Relaxed structures: Fe3Sn on amorphous HfO2

The learned potential PET-MAD made the oxide and the electrode by melting and quenching. DFT then relaxed the atoms toward forces of 0.1 eV/Å.

A periodic stack of oxide and electrode (Fe59Hf42O84Sn19), relaxed in r2SCAN:
204
Lattice="10.5 0 0 0 10.5 0 0 0 26.1084" pbc="T T T"
Hf 0.779 1.41 0.116
O 7.427 5.273 0.458
Hf 9.941 8.58 0.481
Hf 7.333 1.224 0.57
O 9.27 2.049 0.633
O 5.348 2.192 0.794
O 0.726 10.063 1.042
O 10.044 4.659 1.184
O 8.462 9.872 1.303
O 1.011 7.587 1.37
O 5.89 10.319 1.37
O 6.462 7.353 1.611
O 3.486 9.388 1.633
O 2.008 5.279 1.716
O 5.213 4.699 1.849
O 0.93 2.282 1.976
O 9.145 7.301 1.95
O 7.392 3.107 2.117
Hf 9.471 3.129 2.473
Hf 7.005 5.437 2.5
Hf 0.367 5.965 2.587
Hf 1.788 9.037 2.593
Hf 5.149 2.859 2.746
Hf 7.713 8.571 2.677
O 3.614 1.346 2.793
Hf 4.818 10.227 3.066
O 8.855 4.948 3.424
O 1.096 0.136 3.634
Hf 1.927 2.243 3.656
O 6.025 1.356 3.779
O 8.954 1.825 3.901
O 0.659 3.976 3.857
O 0.946 7.547 3.911
O 3.621 3.456 4.046
O 7.277 6.817 4.035
O 6.314 9.246 4.087
O 3.431 9.086 4.16
O 9.068 9.084 4.247
O 6.374 4.195 4.357
Hf 9.987 0.353 4.849
Hf 7.242 2.263 5.162
O 4.423 6.195 5.166
O 0.827 1.936 5.397
Hf 8.175 5.607 5.368
Hf 4.386 4.304 5.692
O 10.202 5.753 5.694
Hf 0.09 7.813 5.714
Hf 3.837 7.914 5.719
O 7.97 0.453 5.804
Hf 7.296 9.052 5.858
O 8.703 3.57 5.987
Hf 0.407 3.847 6.054
O 5.492 2.582 6.162
O 2.395 4.282 6.215
O 8.527 7.514 6.233
O 0.073 9.707 6.373
O 1.983 7.599 6.457
O 5.491 8.551 6.657
Fe 5.992 2.613 7.951
Fe 8.435 3.162 7.979
Sn 0.985 0.681 8.119
Fe 2.482 4.373 8.108
Sn 6.883 5.666 8.153
Fe 2.482 7.09 8.213
Sn 7.285 0.299 8.613
Fe 4.975 8.015 8.647
Fe 0.445 3.154 8.936
Fe 2.859 9.403 8.932
Sn 3.541 1.77 8.964
Fe 4.716 4.36 9.013
Sn 9.608 7.418 9.052
Fe 9.252 4.744 9.613
Fe 1.034 5.686 9.661
Fe 7.276 8.414 9.703
Fe 3.401 6.032 10.097
Fe 10.171 10.077 10.127
Fe 5.971 1.957 10.251
Fe 6.934 4.118 10.32
Fe 4.819 10.268 10.264
Fe 2.485 3.786 10.421
Fe 1.266 7.996 10.374
Fe 5.73 6.441 10.48
Sn 8.956 2.19 10.611
Fe 1.128 1.857 11.007
Fe 8.058 6.288 10.985
Fe 3.551 8.188 11.029
Fe 2.191 10.303 10.986
Fe 7.641 10.494 11.217
Fe 0.348 4.167 11.406
Fe 4.584 4.263 11.426
Fe 3.78 1.752 11.65
Fe 9.028 8.534 11.56
Fe 5.932 8.712 11.655
Fe 10.242 6.496 12.064
Fe 2.198 6.024 12.298
Fe 10.107 0.1 12.432
Fe 6.316 2.771 12.435
Fe 8.683 4.119 12.522
Fe 5.767 0.505 12.562
Fe 6.53 5.196 12.581
Fe 4.614 6.713 12.713
Fe 1.331 8.62 12.653
Fe 2.355 3.449 12.838
Fe 3.717 9.8 12.851
Fe 7.327 7.439 13.019
Fe 0.027 2.455 13.121
Fe 1.801 0.789 13.227
Fe 8.207 1.742 13.404
Fe 7.717 9.836 13.575
Fe 4.669 3.921 13.786
Fe 0.463 4.733 13.85
Fe 3.944 1.616 14
Fe 9.616 8.412 13.958
Fe 8.706 5.818 14.176
Fe 5.588 8.858 14.215
Fe 3.269 7.91 14.303
Fe 0.899 6.999 14.521
Fe 6.992 3.79 14.602
Fe 6.174 1.409 14.73
Fe 5.86 6.09 14.76
Fe 1.492 9.462 14.932
Sn 9.873 0.53 15.099
Fe 9.323 3.337 15.077
Sn 3.002 5.415 15.082
Sn 1.795 2.532 15.437
Fe 7.651 7.756 15.366
Sn 3.829 10.3 15.952
Sn 4.608 3.18 16.499
Sn 7.056 10.028 16.502
Sn 0.08 5.272 16.617
Sn 7.57 5.45 16.736
Sn 9.874 8.419 16.716
Sn 5.19 7.665 16.767
Sn 7.46 2.43 16.972
Sn 2.22 7.734 17.094
Sn 10.38 2.263 17.586
O 6.816 5.596 18.704
O 2.423 2.189 19.352
O 10.399 6.457 19.586
Hf 6.541 7.38 19.726
O 8.913 3.946 19.838
O 7.075 1.73 19.938
O 4.582 7.365 19.922
O 8.287 8.44 19.857
Hf 6.974 3.91 20.036
O 1.683 8.972 19.986
O 9.968 10.405 20.041
O 3.554 0.055 20.092
Hf 1.447 0.584 20.079
O 4.932 3.239 20.134
Hf 10.281 8.288 20.231
O 6.067 9.71 20.179
Hf 0.041 4.751 20.513
Hf 5.225 1.121 20.636
O 2.144 5.095 20.664
Hf 3.02 3.282 20.82
Hf 7.983 10.413 20.795
Hf 3.617 8.712 20.858
O 0.738 2.765 21.144
O 6.818 6.008 21.143
O 7.051 3.692 22.045
O 1.399 0.381 22.087
O 3.855 1.858 22.066
O 8.885 1.267 22.202
O 10.387 8.258 22.242
O 6.389 0.801 22.273
O 0.062 5.596 22.339
O 7.915 9.217 22.414
O 2.469 7.83 22.451
Hf 2.173 5.685 22.649
O 4.237 5.923 22.571
O 4.634 9.102 22.578
Hf 0.067 1.946 22.866
Hf 6.174 5.407 22.941
O 2.411 3.707 23.024
Hf 7.382 2.24 23.437
O 6.261 7.443 23.543
Hf 1.293 9.347 23.475
Hf 6.4 9.63 23.566
Hf 9.518 6.99 23.703
O 9.217 3.153 23.756
O 5.436 3.479 23.899
Hf 4.11 7.568 23.987
Hf 3.724 2.39 24.066
O 7.949 5.607 24.101
O 0.342 0.536 24.391
O 4.943 0.764 24.432
O 2.519 6.27 24.601
O 2.899 9.158 24.738
O 7.475 0.509 24.812
O 0.276 8.257 24.755
O 10.397 5.739 25.004
O 5.211 5.899 25.096
O 8.408 8.033 25.204
O 0.729 3.26 25.334
O 7.301 3.008 25.409
O 5.364 8.708 25.351
Hf 9.103 4.218 25.487
O 2.724 1.271 25.629
O 3.508 3.831 25.644
Hf 6.75 7.074 25.701
Hf 1.798 4.903 25.928
Hf 5.562 4.068 25.997
Hf 4.12 10.281 25.977

A periodic stack of oxide and electrode (Fe59Hf42O84Sn19), relaxed in r2SCAN:
204
Lattice="10.5 0 0 0 10.5 0 0 0 27.1048" pbc="T T T"
O 6.199 4.864 0.036
O 6.906 0.921 0.095
O 9.654 0.106 0.158
O 3.893 3.569 0.184
Hf 2.89 1.763 0.32
O 1.584 5.76 0.394
Hf 6.341 2.819 0.73
O 8.312 3.428 0.711
Hf 5.773 6.908 0.706
Hf 5.438 10.24 0.743
O 4.221 8.55 0.929
O 1.373 8.353 0.952
O 3.941 6.144 1.136
O 6.892 8.732 1.113
O 9.73 5.429 1.22
O 9.451 8.168 1.399
O 2.101 0.377 1.605
O 4.697 1.581 1.553
Hf 10.372 3.536 1.646
Hf 0.102 9.921 1.771
O 1.962 2.971 1.873
O 7.319 6.168 1.875
Hf 3.504 4.44 2.139
Hf 0.451 6.796 2.07
O 5.5 4.045 2.281
O 10.312 1.57 2.379
O 7.066 2.151 2.695
O 5.471 10.139 2.808
Hf 7.857 8.077 2.869
O 8.729 10.043 2.865
O 0.87 4.922 3.108
Hf 3.931 8.747 3.104
O 2.265 7.413 3.22
O 5.534 7.595 3.336
Hf 1.929 1.423 3.418
Hf 7.151 4.492 3.427
O 9.044 3.577 3.621
Hf 8.694 1.335 3.74
Hf 5.339 1.563 3.702
O 9.557 7.148 3.685
O 3.56 2.748 3.768
O 0.874 10.043 3.778
O 3.678 5.287 3.908
O 3.499 0.147 4.136
O 7.286 6.088 4.583
O 0.815 2.272 4.811
O 5.962 3.591 4.775
O 6.92 0.864 4.884
Hf 0.319 4.162 4.912
O 7.536 8.568 4.852
Hf 2.611 6.625 5.089
O 3.825 8.325 5.185
O 9.353 0.513 5.498
Hf 4.11 3.901 5.498
Hf 5.821 7.38 5.552
O 0.836 7.564 5.619
Hf 8.97 6.941 5.716
Hf 0.436 9.572 5.686
O 2.055 4.723 5.764
O 4.375 1.77 5.968
O 9.625 5.143 6.099
O 4.488 5.967 6.096
Hf 3.904 10.373 6.135
Hf 7.653 10.064 6.25
O 5.688 9.383 6.555
O 2.025 10.165 6.65
O 9.279 8.792 6.666
O 7.251 6.921 6.984
Sn 4.221 4.377 8.511
Sn 0.773 6.918 8.701
Sn 7.818 1.443 8.796
Sn 7.338 5.996 8.988
Sn 2.003 1.202 9.446
Sn 9.85 9.259 9.608
Sn 0.973 4.166 9.703
Fe 6.38 3.577 9.768
Fe 8.744 3.839 9.927
Fe 2.995 6.174 9.976
Sn 5.222 8.002 9.998
Sn 5.101 1.217 10.215
Fe 9.98 1.816 10.388
Sn 2.443 8.882 10.605
Fe 9.433 6.303 10.695
Fe 3.499 3.339 10.927
Fe 5.134 5.412 10.91
Fe 7.744 7.96 10.999
Fe 7.481 2.112 11.468
Fe 1.146 6.745 11.549
Fe 8.659 10.409 11.593
Fe 0.637 0.087 11.783
Fe 7.455 4.861 11.807
Fe 6.24 9.833 11.813
Fe 1.325 2.522 11.859
Fe 3.079 0.657 12.095
Fe 10.061 4.374 12.053
Fe 5.459 3.314 12.209
Fe 3.614 6.968 12.17
Fe 9.989 8.311 12.294
Fe 2.203 4.842 12.399
Fe 6.053 7.277 12.733
Fe 9.609 2.029 12.86
Fe 5.379 1.156 13.146
Fe 4.087 9.101 13.065
Fe 8.493 6.524 13.212
Fe 3.168 2.786 13.439
Fe 4.445 5.088 13.389
Fe 7.883 8.828 13.381
Fe 1.631 9.011 13.576
Fe 7.661 0.631 13.695
Fe 7.247 2.878 13.809
Fe 0.286 6.22 13.787
Fe 1.25 1.187 13.904
Fe 9.892 10.192 13.976
Fe 0.873 3.618 14.236
Fe 9.069 4.271 14.25
Fe 6.693 5.211 14.267
Fe 2.501 6.831 14.333
Fe 3.519 0.559 14.539
Fe 5.812 9.546 14.564
Fe 4.819 7.113 14.785
Fe 5.036 3.066 14.882
Fe 9.585 8.019 15.032
Fe 9.415 1.846 15.305
Fe 3.032 4.607 15.261
Fe 7.112 7.542 15.305
Fe 3.416 8.922 15.603
Fe 6.309 1.183 15.765
Fe 8.101 9.875 15.774
Fe 2.282 2.326 15.875
Fe 8.635 5.798 15.903
Fe 1.407 10.377 15.941
Fe 0.801 5.407 15.979
Fe 1.18 7.9 16.105
Fe 7.29 3.551 16.165
Fe 5.423 5.184 16.235
Fe 3.936 0.597 16.821
Fe 9.74 3.764 16.835
Sn 3.307 6.541 17.134
Sn 5.788 9.26 17.29
Sn 4.811 2.977 17.566
Sn 9.964 9.403 17.747
Sn 8.184 1.489 17.782
Sn 0.677 1.709 17.884
Sn 6.929 6.563 17.867
Sn 10.064 6.482 18.046
Sn 2.626 9.23 18.366
O 10.129 6.156 20.155
O 6.988 4.592 20.321
O 2.582 0.889 20.359
O 7.4 7.97 20.743
Hf 8.078 6.176 20.829
Hf 1.175 2.131 20.979
O 5.355 10.102 21.033
O 1.642 4.053 21.139
O 9.844 1.831 21.475
Hf 3.979 0.762 21.736
O 4.438 2.869 21.701
Hf 0.805 5.854 21.848
Hf 6.117 4.026 21.982
Hf 6.728 9.173 22.13
O 8.811 9.85 22.227
O 2.837 5.995 22.374
O 9.344 5.831 22.463
O 6.823 5.866 22.522
O 2.884 9.629 22.707
O 2.149 1.941 22.789
O 7.668 3.116 22.777
Hf 2.946 3.9 22.919
O 0.897 7.696 22.851
Hf 8.701 1.242 22.979
O 6.745 0.599 23.088
O 5.13 7.988 23.205
Hf 3.044 7.733 23.475
O 0.817 4.626 23.561
O 4.828 4.604 23.59
Hf 9.875 8.794 23.639
O 4.365 0.962 23.844
Hf 8.928 4.449 23.848
O 7.813 8.152 23.753
O 0.308 0.088 24.086
O 9.589 2.607 24.355
Hf 6.45 6.88 24.358
Hf 2.632 0.19 24.465
O 7.326 5.029 24.915
O 8.362 0.383 25.036
Hf 6.072 0.791 25.027
O 2.864 3.722 24.981
O 2.275 6.461 25.112
O 2.832 8.851 25.251
O 9.733 8.402 25.537
Hf 4.805 4.399 25.608
O 9.739 5.242 25.566
Hf 10.195 1.306 25.743
O 5.945 2.732 25.69
Hf 1.219 4.816 25.651
O 4.875 6.574 25.801
O 6.196 9.428 25.812
O 1.67 1.077 25.986
O 4.178 0.583 26.341
O 7.413 7.152 26.357
Hf 8.209 9.194 26.502
O 0.426 3.097 26.817
Hf 2.743 7.415 26.904
Hf 8.235 5.349 26.955

A periodic stack of oxide and electrode (Fe59Hf42O84Sn19), relaxed in r2SCAN:
204
Lattice="10.5 0 0 0 10.5 0 0 0 26.3147" pbc="T T T"
O 4.52 9.803 0.083
Hf 0.617 4.615 0.222
O 0.386 9.562 0.235
O 5.111 4.16 0.283
O 6.528 6.135 0.535
Hf 0.817 1 0.63
O 9.014 7.792 0.643
O 9.065 0.974 0.739
O 2.813 7.836 0.708
O 7.08 9.63 0.71
Hf 4.362 6.119 0.758
Hf 7.466 4.375 1.135
Hf 0.694 7.711 1.11
O 5.147 1.672 1.345
Hf 3.493 3.197 1.26
Hf 7.164 7.811 1.481
O 1.538 3.545 1.806
O 2.127 10.361 1.93
O 9.356 3.735 1.956
O 0.445 5.893 1.971
Hf 3.829 9.36 2.011
O 5.151 7.683 2.167
O 3.859 5.041 2.362
O 0.343 1.256 2.591
Hf 8.875 1.674 2.72
O 7.151 2.97 2.657
O 10.442 8.578 2.835
O 7.009 5.574 2.936
O 3.73 2.631 3.191
O 7.329 0.515 3.303
Hf 5.603 1.776 3.366
Hf 0.353 4.308 3.41
O 7.726 8.113 3.386
O 4.581 10.465 3.455
O 2.785 8.613 3.686
Hf 0.97 10.116 3.726
Hf 3.455 4.38 4.306
Hf 6.018 6.98 4.341
O 9.332 2.963 4.374
O 9.45 5.516 4.41
O 1.764 5.642 4.351
Hf 9.539 7.51 4.406
Hf 7.652 4.349 4.533
O 9.578 0.365 4.561
O 5.627 3.531 4.644
O 1.63 3.215 4.657
O 4.226 6.262 4.835
O 2.241 0.458 5.082
Hf 7.528 9.897 5.09
Hf 2.456 7.393 5.171
O 0.686 8.321 5.234
O 5.786 8.797 5.233
O 5.833 0.982 5.364
Hf 4.136 10.12 5.515
O 6.966 5.877 5.575
O 8.522 8.337 5.791
Hf 9.191 1.813 6.114
Hf 2.178 2.134 6.237
O 3.693 3.573 6.203
O 7.56 3.115 6.275
Hf 5.488 2.603 6.54
O 3.353 8.576 6.494
O 8.027 0.395 6.712
O 3.929 1.145 6.912
O 0.399 1.944 7.033
Sn 1.683 4.519 8.826
Sn 8.107 8.255 9.004
Sn 3.568 8.176 9.207
Sn 4.604 3.837 9.341
Sn 6.914 1.833 9.374
Sn 9.001 4.12 9.433
Sn 10.408 10.437 9.482
Sn 0.339 7.01 9.576
Sn 5.911 6.376 9.939
Sn 2.71 0.875 10.1
Fe 0.57 2.414 10.339
Sn 5.511 9.964 10.389
Fe 8.091 10.349 10.781
Fe 8.543 6.304 10.938
Fe 1.638 8.857 11.005
Fe 2.69 6.263 11.111
Fe 6.786 3.89 11.175
Fe 8.963 2.133 11.343
Fe 2.573 3.516 11.266
Fe 0.401 4.652 11.329
Fe 4.635 2.226 11.646
Fe 9.658 8.687 11.582
Fe 7.251 8.204 11.833
Fe 4.524 4.811 11.935
Fe 0.658 0.319 12.114
Fe 4.781 7.846 12.072
Fe 6.808 1.457 12.259
Fe 3.564 10.104 12.314
Fe 0.378 6.759 12.441
Fe 8.714 4.507 12.48
Fe 6.595 5.844 12.631
Fe 0.243 2.863 12.931
Fe 2.473 7.931 12.948
Fe 2.376 1.75 13.04
Fe 8.866 0.346 13.079
Fe 2.073 5.136 13.225
Fe 6.189 9.844 13.259
Fe 8.709 7.037 13.428
Fe 6.271 3.366 13.591
Fe 4.102 6.396 13.815
Fe 0.218 8.857 13.763
Fe 4.569 1.183 13.92
Fe 3.847 3.558 13.851
Fe 8.553 2.61 14.035
Fe 10.359 5.028 14.242
Fe 6.373 7.562 14.24
Fe 2.312 10.018 14.428
Fe 4.295 8.814 14.498
Fe 0.307 0.99 14.583
Fe 8.483 9.159 14.691
Fe 8.046 5.135 14.808
Fe 6.77 1.089 14.874
Fe 1.663 3.355 14.937
Fe 5.702 5.147 15.008
Fe 2.03 7.345 15.315
Fe 9.932 7.128 15.535
Fe 3.337 5.14 15.697
Fe 2.623 1.39 15.814
Fe 9.93 3.223 15.839
Fe 4.9 2.77 15.941
Fe 8.83 0.831 16.002
Fe 6.519 9.287 16.019
Fe 4.609 0.152 16.065
Fe 7.317 3.267 16.144
Fe 0.475 9.477 16.085
Fe 4.761 7.189 16.23
Fe 7.375 6.954 16.315
Fe 1.021 5.28 16.49
Sn 2.91 9.076 17.243
Sn 8.79 8.933 17.422
Sn 0.567 1.24 17.491
Sn 9.024 5.272 17.461
Sn 6.489 1.06 17.617
Sn 2.635 3.393 17.595
Sn 5.645 4.965 17.621
Fe 0.708 7.393 17.661
Fe 2.969 6.303 17.797
Sn 8.737 2.589 18.658
O 1.064 0.579 19.516
O 3.122 5.867 19.748
O 0.337 7.217 19.695
O 3.87 2.131 20.032
Hf 1.219 5.347 19.994
O 8.886 9.06 20.11
Hf 0.485 9.261 20.31
O 1.128 3.35 20.576
Hf 4.927 5.996 20.674
O 4.8 7.997 20.676
O 5.956 4.096 20.831
Hf 2.199 1.61 20.892
O 7.662 1.777 20.978
O 9.541 5.041 21.066
Hf 5.577 2.06 21.212
O 5.921 10.493 21.164
O 6.962 6.319 21.434
Hf 8.995 7.119 21.36
O 2.21 9.836 21.437
Hf 8.055 10.317 21.439
Hf 4.268 9.535 21.724
O 10.066 0.014 21.915
O 1.667 5.456 22.016
O 0.135 8.089 21.999
Hf 7.568 4.379 22.16
O 3.899 1.187 22.343
O 7.623 8.56 22.375
Hf 0.371 3.904 22.529
O 4.353 6.084 22.538
O 1.483 2.188 22.814
O 6.377 2.809 22.967
O 8.869 6.136 23.142
O 9.056 3.267 23.267
Hf 6.261 7.261 23.368
Hf 0.632 9.515 23.445
O 4.854 8.847 23.493
O 6.614 5.2 23.839
Hf 2.696 5.729 23.871
O 2.07 7.731 23.938
O 3.686 3.792 23.978
Hf 2.986 1.787 24.169
O 1 4.582 24.293
O 2.41 10.287 24.337
O 9.737 8.51 24.408
Hf 5.575 3.637 24.628
O 10.192 0.544 24.653
O 7.627 0.496 24.789
O 4.913 1.637 24.819
Hf 8.931 2.164 24.976
Hf 9.008 6.644 25.044
O 4.377 6.769 25.043
O 7.29 7.788 24.964
Hf 3.469 8.637 25.052
O 0.434 6.582 25.788
Hf 8.876 9.685 25.821
O 7.173 2.808 25.942
O 0.072 2.723 25.957
O 8.91 4.882 26.037
Hf 6.039 0.713 26.163
O 2.56 1.9 26.198
O 2.688 5.039 26.252

A periodic stack of oxide and electrode (Fe59Hf42O84Sn19), relaxed in r2SCAN:
204
Lattice="10.5 0 0 0 10.5 0 0 0 26.9568" pbc="T T T"
Hf 2.875 9.676 0.026
Hf 5.25 2.375 0.126
Hf 7.926 5.184 0.208
Hf 8.449 9.514 0.227
Hf 5.291 7.3 0.542
O 1.559 0.668 0.73
O 4.117 0.811 0.748
O 6.653 9.025 0.915
O 9.523 7.949 1.049
O 1.122 5.659 1.05
O 1.608 8.381 1.203
O 6.671 1.478 1.343
O 4.675 3.829 1.376
O 4.145 8.911 1.51
O 6.729 6.148 1.566
O 2.252 3.423 1.749
O 10.102 2.596 1.795
O 9.105 5.15 1.794
O 9.352 10.415 1.801
O 3.802 6.444 2.035
Hf 5.511 10.417 2.313
Hf 2.527 1.43 2.401
Hf 0.413 4.398 2.478
Hf 8.299 1.831 2.606
Hf 10.359 8.709 2.75
Hf 4.023 4.623 3.047
Hf 3.007 8.097 3.056
O 4.275 1.187 3.191
O 7.438 3.516 3.151
O 1.758 10.053 3.229
Hf 7.703 5.538 3.435
O 8.868 7.444 3.54
O 7.154 0.326 3.586
O 1.152 7.332 3.602
O 2.054 4.781 3.9
O 5.554 5.621 3.937
O 4.766 9.18 3.886
O 1.783 2.064 4.169
O 9.691 4.519 4.19
O 9.313 1.619 4.457
O 10.001 9.53 4.666
O 4.345 3.418 4.753
O 3.35 7.313 4.908
Hf 1.004 0.338 5.088
Hf 1.568 6.242 5.388
O 7.529 6.258 5.404
Hf 7.704 0.553 5.487
Hf 8.859 7.782 5.531
Hf 9.63 3.219 5.74
Hf 2.396 3.317 5.814
Hf 5.055 6.169 5.837
Hf 4.465 9.549 5.824
O 5.694 0.707 5.89
O 2.551 10.026 5.942
O 7.693 2.553 6.223
Hf 5.439 2.785 6.298
O 0.755 4.448 6.251
O 3.194 5.274 6.294
O 0.058 7.166 6.267
O 7.874 9.32 6.317
O 0.609 1.923 6.351
O 5.256 7.951 6.64
O 5.79 4.654 7.008
O 3.676 2.478 7.085
Sn 6.3 5.509 9.007
Sn 7.186 0.96 9.054
Sn 0.457 9.051 9.129
Sn 4.495 10.096 9.181
Sn 3.676 6.577 9.486
Sn 9.948 1.576 9.587
Fe 6.888 8.219 9.588
Sn 10.06 4.848 9.901
Sn 3.159 2.167 10.07
Fe 9.124 7.433 10.147
Fe 7.604 3.539 10.334
Fe 2.339 4.643 10.475
Fe 2.693 8.732 10.509
Fe 8.767 9.794 10.703
Fe 1.183 6.857 10.815
Fe 5.62 2.098 10.945
Fe 1.412 0.192 11.05
Fe 4.866 4.527 11.246
Fe 7.585 5.839 11.231
Fe 0.951 2.84 11.319
Fe 5.09 8.05 11.259
Fe 6.419 10.058 11.289
Fe 7.832 1.55 11.713
Fe 4.151 0.21 11.885
Fe 0.019 8.755 11.924
Fe 9.225 3.687 12.261
Fe 3.351 6.28 12.325
Fe 9.646 6.334 12.319
Fe 7.665 8.075 12.253
Fe 10.095 1.193 12.443
Fe 1.048 4.982 12.475
Fe 3.013 3.539 12.587
Fe 6.823 3.994 12.673
Fe 2.774 8.988 12.794
Fe 2.221 1.278 13.049
Fe 5.869 6.418 13.086
Fe 5.11 2.305 13.301
Fe 8.661 10.099 13.369
Fe 1.352 7.215 13.482
Fe 6.272 0.102 13.632
Fe 5.023 8.618 13.595
Fe 0.8 3.026 13.917
Fe 0.789 9.935 13.924
Fe 7.601 1.984 14.038
Fe 4.509 4.713 13.998
Fe 7.965 5.936 14.048
Fe 9.601 7.923 14.08
Fe 3.942 0.374 14.432
Fe 2.194 5.084 14.641
Fe 8.969 3.726 14.659
Fe 7.283 8.396 14.726
Fe 3.689 7.001 14.789
Fe 10.31 5.613 14.874
Fe 9.79 1.362 14.963
Fe 3.19 2.714 15.049
Fe 6.391 3.991 15.206
Fe 2.676 9.137 15.37
Fe 7.738 0.18 15.724
Fe 1.551 0.899 15.733
Fe 5.746 1.608 15.704
Fe 6.06 6.513 15.675
Fe 1.032 7.492 15.831
Fe 9.831 9.372 15.894
Fe 5.402 9.569 15.888
Fe 8.777 7.18 16.271
Sn 0.806 3.394 16.537
Fe 7.913 2.465 16.55
Fe 8.168 4.914 16.62
Sn 3.913 4.912 16.742
Sn 3.736 0.741 17.246
Sn 4.117 7.803 17.512
Sn 9.828 0.831 17.689
Sn 7.382 9.021 17.696
Sn 0.105 6.041 17.899
Sn 1.418 9.196 17.871
Sn 5.804 3.135 18.035
Sn 6.773 6.266 18.372
Sn 9.283 3.528 18.915
O 10.218 8.164 20.194
O 0.783 1.599 20.556
O 4.573 1.147 20.749
Hf 0.567 9.847 20.73
O 2.631 10.063 20.859
O 3.477 3.646 20.974
O 9.514 3.498 21.093
O 8.458 5.956 21.113
O 6.543 9.016 21.078
Hf 2.65 1.705 21.232
O 4.598 7.366 21.326
O 7.152 2.535 21.35
O 5.833 4.882 21.378
Hf 6.672 6.988 21.401
Hf 4.561 9.624 21.445
O 9.359 0.173 21.473
O 1.634 6.085 21.545
Hf 3.538 5.603 21.639
Hf 10.322 6.921 21.725
Hf 5.277 2.809 21.863
Hf 7.812 4.267 22.084
Hf 10.06 2.012 22.335
O 0.732 8.684 22.54
Hf 7.733 9.984 22.54
O 8.447 8.073 22.566
O 5.804 0.236 22.788
O 1.431 0.883 22.806
O 3.651 2.133 23.041
O 3.708 9.282 23.261
O 6.835 6.093 23.405
O 0.949 3.293 23.472
O 3.976 5.293 23.502
O 8.534 1.079 23.601
O 8.9 3.555 23.649
O 9.827 6.133 23.594
O 6.264 3.434 23.683
Hf 1.783 9.686 23.921
O 7.008 9.079 24.423
Hf 8.258 7.312 24.506
Hf 2.342 2.183 24.58
Hf 5.487 5.101 24.743
Hf 5.185 10.058 24.652
Hf 10.464 4.555 24.8
Hf 7.779 2.308 24.995
O 0.766 0.858 25.147
O 3.233 0.345 25.192
O 6.037 1.226 25.489
O 1.486 5.761 25.553
O 1.678 8.619 25.615
O 9.43 8.561 25.609
O 3.807 3.247 25.753
O 6.773 6.56 25.937
O 9.333 6.012 26.008
O 4.568 8.696 26.036
O 1.271 3.266 26.11
O 9.215 3.406 26.129
O 6.627 3.821 26.243
O 8.7 0.905 26.353
O 4.307 5.844 26.365
Hf 0.502 7.293 26.702
Hf 0.015 1.718 26.83
Hf 2.662 4.676 26.928
